Ca2In3 (Fdd2)

The starting structure is a guess, made by putting other elements into a known structure and scaling its cell.

Method
Structure relaxed by r2SCAN in our DFT code. Relaxed separately: PBEsol (our DFT code) and the machine-learned potential MACE-MPA-0.

Computing times, on virtual CPUs of a shared AMD EPYC server
Method | k-points | One run
r2SCAN (our DFT code) | 6×6×6 | 2.2 min on 1 CPU
r2SCAN (VASP) | 6×6×6 | not given
PBEsol (our DFT code) | 6×6×6 | 76 s on 1 CPU
r2SCAN+rVV10+SOC (our DFT code) | 6×6×6 | 1.8 min on 4 CPUs
MS-PBEl (VASP) | 6×6×6 | not given
HSE06 (our DFT code) | 6×6×6 | 1.8 min on 8 CPUs
MACE-MPA-0 | n/a | under 1 s on 1 CPU
One run is the wall time to compute the 10-atom cell from scratch, at fixed geometry with those k-points, plus any analysis of its bands, orbitals and charges, which differs between methods.

The density of states is a broadened average over interpolated bands, and can be 20% or more from the value at the Fermi level itself.

Structure
The crystal is orthorhombic (Fdd2). Its primitive cell in fractional coordinates:
a, b, c = 8.629, 6.374, 9.721 Å; α, β, γ = 60.7°, 40.1°, 79.21°
Ca 0.7262 0.2695 0.8813
Ca 0.2695 0.7262 0.123
Ca 0.127 0.3687 0.9805
Ca 0.3687 0.127 0.5238
In 0.831 0.831 0.169
In 0.081 0.081 0.419
In 0.2942 0.6704 0.4671
In 0.6704 0.2942 0.5683
In 0.6817 0.7829 0.5796
In 0.7829 0.6817 0.9558

Properties
Formation energy (eV/atom): r2SCAN gives −0.527, PBEsol gives −0.453, MACE-MPA-0 gives −0.416
Volume per atom (Å³): r2SCAN gives 28.31, PBEsol gives 27.37, MACE-MPA-0 gives 28.56
Bulk modulus (GPa): PBEsol gives 40, MACE-MPA-0 gives 34
Density of states at E_F (states/eV per atom): r2SCAN gives 0.42, PBEsol gives 0.47
Shear modulus (GPa): PBEsol gives 24, MACE-MPA-0 gives 19
Debye temperature from elasticity (K): PBEsol gives 235, MACE-MPA-0 gives 211
Highest phonon at Γ (cm⁻¹): PBEsol gives 177, MACE-MPA-0 gives 154

It has no band gap in r2SCAN. It has none in HSE06 either.

Stability
At 0 K, PBEsol finds no imaginary vibration at the zone centre.